Relaxed surfaces of AgRuS2O8 (C2/m)

Miller indices refer to the conventional cell with roughly a = 8.2 Å, b = 5.2 Å, c = 7.4 Å, beta = 90.1°. A slab's termination, or an adsorbate's site, needn't be the most stable one. Unless it was free, the lattice is the bulk crystal's, which may come from another functional.

A (001) slab (8 Ag, 64 O, 8 Ru and 16 S atoms), relaxed in r2SCAN:
96
Lattice="9.5695 0 0 3.9738 8.7074 0 0 0 29.0434" pbc="T T F"
Ag 9.419 0.36 7.462
Ag 6.62 4.714 7.462
O 9.535 2.768 7.903
O 6.736 7.121 7.903
O 4.991 3.162 8.034
O 11.763 7.516 8.034
O 4.264 1.28 9.337
S 4.388 2.774 9.292
S 9.027 2.761 9.266
O 7.729 3.563 9.274
O 11.036 5.634 9.338
S 6.229 7.114 9.266
S 11.16 7.128 9.292
O 4.931 7.917 9.274
O 2.996 3.319 9.37
O 9.767 7.673 9.37
O 8.657 1.355 9.639
O 5.859 5.709 9.639
O 9.893 3.29 10.311
O 7.095 7.643 10.311
O 5.14 3.179 10.51
O 11.911 7.533 10.511
Ru 2.009 4.346 10.803
Ru 8.78 8.7 10.803
Ru 6.75 4.32 10.91
Ru 13.522 8.674 10.91
O 1.615 1.112 11.237
O 8.386 5.467 11.238
O 6.489 1.037 11.304
O 3.691 5.39 11.304
O 3.812 1.013 12.273
O 7.582 2.949 12.255
O 2.517 3.059 12.314
O 10.583 5.367 12.273
O 4.784 7.303 12.255
O 9.289 7.414 12.313
S 2.408 1.557 12.406
S 9.18 5.912 12.406
O 8.586 0.75 12.495
S 7.248 1.502 12.47
O 5.788 5.104 12.495
S 4.451 5.855 12.469
O 1.888 1.195 13.7
O 8.66 5.55 13.7
O 6.63 1.305 13.759
O 3.832 5.658 13.759
Ag 4.627 0.105 14.491
Ag 11.4 4.457 14.491
Ag 6.794 4.163 14.553
Ag 3.998 8.515 14.553
O 4.793 2.962 15.285
O 9.535 3.071 15.343
O 11.565 7.316 15.285
O 6.737 7.426 15.343
O 2.837 3.516 16.548
O 9.609 7.87 16.548
S 9.015 2.709 16.637
S 4.175 2.765 16.574
S 6.217 7.063 16.638
S 10.947 7.118 16.574
O 8.905 1.207 16.73
O 6.108 5.561 16.73
O 3.841 1.318 16.789
O 7.611 3.254 16.77
O 10.613 5.672 16.789
O 4.813 7.607 16.771
O 4.934 3.23 17.739
O 11.706 7.583 17.739
O 9.808 3.154 17.806
O 7.011 7.508 17.806
Ru 11.445 4.3 18.133
Ru 8.647 8.654 18.133
Ru 6.617 4.274 18.24
Ru 13.388 8.628 18.24
O 6.284 1.087 18.533
O 3.485 5.442 18.533
O 1.53 0.977 18.732
O 8.302 5.33 18.732
O 2.766 2.912 19.404
O 9.538 7.265 19.405
O 8.428 0.948 19.674
O 7.159 2.987 19.705
O 5.63 5.301 19.673
O 4.362 7.341 19.706
O 3.694 0.703 19.769
S 2.396 1.506 19.777
S 7.035 1.493 19.751
O 10.466 5.057 19.769
S 4.237 5.847 19.751
S 9.168 5.86 19.777
O 6.432 1.105 21.009
O 3.634 5.458 21.01
O 1.889 1.5 21.14
O 8.66 5.853 21.14
Ag 2.005 3.907 21.582
Ag 8.776 8.261 21.581

A (001) slab (4 Ag, 32 O, 4 Ru and 8 S atoms), relaxed in r2SCAN with the first 18 atoms held:
48
Lattice="4.7847 0 0 -0.811 8.7074 0 0 0 28.2398" pbc="T T F"
O 4.256 1.299 12.348
O 2.947 3.33 12.347
O 1.458 5.653 12.348
O 0.149 7.683 12.347
S 4.369 2.809 12.431
S 1.571 7.163 12.431
O 0.13 3.162 13.718
O 2.116 7.515 13.718
Ag 0.067 0.044 14.522
Ag 2.053 4.397 14.522
O 1.991 1.279 15.325
O 3.977 5.633 15.325
S 2.536 1.632 16.612
S -0.262 5.985 16.612
O 3.958 1.111 16.697
O 2.649 3.142 16.695
O 1.16 5.465 16.697
O -0.149 7.495 16.695
Ag 0.074 0.048 7.411
Ag 2.063 4.403 7.411
O 2.012 1.294 7.853
O 4 5.65 7.852
S 2.496 1.605 9.211
S -0.301 5.96 9.211
O 3.901 1.07 9.308
O 2.593 3.106 9.308
O 1.103 5.424 9.308
O -0.204 7.46 9.309
O 1.725 1.11 10.331
O 3.711 5.463 10.329
Ru 0.033 0.022 10.861
Ru 2.02 4.375 10.861
O 0.317 3.281 11.241
O 2.304 7.635 11.241
O 1.808 1.162 17.8
O 3.795 5.515 17.8
Ru 0.121 0.083 18.184
Ru 2.107 4.437 18.184
O 0.44 3.355 18.466
O 2.427 7.709 18.466
O 4.328 1.387 19.553
O 3.062 3.406 19.561
O 1.53 5.741 19.552
O 0.265 7.76 19.561
S 4.487 2.889 19.694
S 1.689 7.243 19.694
O 0.267 3.244 20.938
O 2.254 7.597 20.937

A (10-1) slab (8 Ag, 64 O, 8 Ru and 16 S atoms), relaxed in r2SCAN:
96
Lattice="10.3504 0 0 -5.1729 10.9343 0 0 0 24.6012" pbc="T T F"
O -0.006 7.198 6.99
O 5.17 7.198 6.99
O -1.202 4.244 7.313
O 3.973 4.245 7.313
O 1.195 4.26 7.309
O 6.37 4.259 7.31
O 0.01 2.157 7.479
O 5.183 2.157 7.479
S 0.001 3.542 7.886
S 5.176 3.542 7.886
Ru 2.589 5.41 8.197
Ru 7.765 5.409 8.197
S -0.001 7.34 8.414
S 5.175 7.34 8.415
Ag 0.004 10.896 8.402
Ag 5.18 10.896 8.402
O -0.006 8.701 8.953
O 5.171 8.701 8.954
O -1.212 6.639 9.057
O 1.215 6.648 9.051
O 3.963 6.64 9.057
O 6.391 6.647 9.052
O 0.001 3.771 9.349
O 5.176 3.77 9.349
O 2.583 4.263 9.893
O 7.758 4.262 9.894
O 1.382 1.382 10.03
O 3.797 1.376 10.029
O 6.557 1.382 10.03
O 8.972 1.377 10.029
O -2.589 10.242 9.972
O 2.587 10.242 9.972
S 2.587 0.633 10.552
S 7.763 0.633 10.552
Ag -2.581 7.967 10.778
Ag 2.595 7.967 10.777
Ru -0.001 2.546 10.977
Ru 5.174 2.546 10.977
S 2.586 4.442 11.359
S 7.761 4.442 11.359
O -2.587 5.797 11.841
O 2.589 5.797 11.84
O -1.385 3.708 11.918
O 1.378 3.714 11.919
O 3.79 3.709 11.918
O 6.553 3.713 11.919
O 2.588 0.703 12.016
O 7.763 0.703 12.016
O 0 1.252 12.586
O 5.175 1.252 12.586
O -3.964 9.176 12.683
O -1.201 9.181 12.683
O 1.212 9.177 12.682
O 3.975 9.181 12.683
O 0.001 7.093 12.76
O 5.176 7.093 12.761
S 0.004 8.448 13.242
S 5.179 8.447 13.242
Ru -2.585 10.344 13.624
Ru 2.59 10.344 13.625
Ag -0.005 4.923 13.823
Ag 5.17 4.922 13.824
S 0 1.323 14.049
S 5.175 1.323 14.049
O 1.206 0.573 14.572
O 3.966 0.579 14.572
O 6.381 0.574 14.572
O 9.141 0.579 14.572
O 0.003 2.648 14.629
O 5.178 2.648 14.63
O 0.007 8.628 14.707
O 5.182 8.627 14.708
O -2.586 9.119 15.252
O 2.589 9.119 15.252
O 1.374 6.243 15.549
O 3.802 6.25 15.544
O 6.55 6.242 15.55
O -1.373 6.251 15.544
O 2.594 4.189 15.647
O 7.771 4.189 15.648
Ag 2.585 1.994 16.199
Ag 7.761 1.994 16.199
S 2.59 5.55 16.187
S -2.584 5.55 16.187
Ru 0 7.481 16.404
Ru 5.176 7.48 16.404
S -2.587 9.348 16.715
S 2.589 9.348 16.715
O -2.595 10.733 17.122
O 2.582 10.733 17.123
O -3.78 8.63 17.292
O -1.383 8.646 17.288
O 1.395 8.631 17.292
O 3.792 8.645 17.288
O -2.58 5.692 17.612
O 2.595 5.692 17.611

A (112) slab (4 Ag, 32 O, 4 Ru and 8 S atoms), relaxed in r2SCAN:
48
Lattice="4.7847 0 0 -0.8775 11.3368 0 0 0 25.6376" pbc="T T F"
O 1.759 0.402 7.214
O 1.343 5.686 7.786
O 2.32 7.876 8.024
O 2.877 10.696 8.089
S 1.483 11.202 8.386
Ru 3.862 9.031 8.603
S 1.523 6.787 8.724
Ag 1.888 3.705 8.847
O 0.754 10.077 9.044
O 0.156 7.371 9.069
O 2.515 0.959 9.439
O 4.001 3.691 9.943
O 2.134 6.365 9.974
O 3.431 8.966 10.586
O 1.129 2.751 11.027
O -0.59 11.236 11.027
S 4.471 3.179 11.214
Ru 2.023 0.954 11.395
Ag 4.067 6.673 11.361
S 3.473 10.094 11.602
O 3.726 2.058 11.791
O 2.036 10.52 11.814
O -0.278 4.309 12.215
O 1.178 7.061 12.771
O 3.987 9.55 12.833
O 1.535 0.967 13.389
O 2.316 3.219 13.815
O 3.129 6.094 13.794
S 1.691 6.519 14.003
Ru 4.019 4.322 14.21
Ag 1.094 9.942 14.247
S 1.571 2.098 14.391
O 0.128 2.526 14.577
O 0.97 5.376 14.578
O 1.73 7.648 15.018
O 3.031 10.243 15.629
O 2.04 1.585 15.662
O 3.532 4.315 16.168
O 0.225 9.246 16.542
O -0.375 6.537 16.559
Ag 4.153 1.575 16.758
S 3.64 9.826 16.882
Ru 1.302 7.582 17.002
S 3.682 5.412 17.218
O 2.287 5.915 17.512
O 2.844 8.737 17.582
O 3.815 10.93 17.818
O 4.283 4.879 18.392
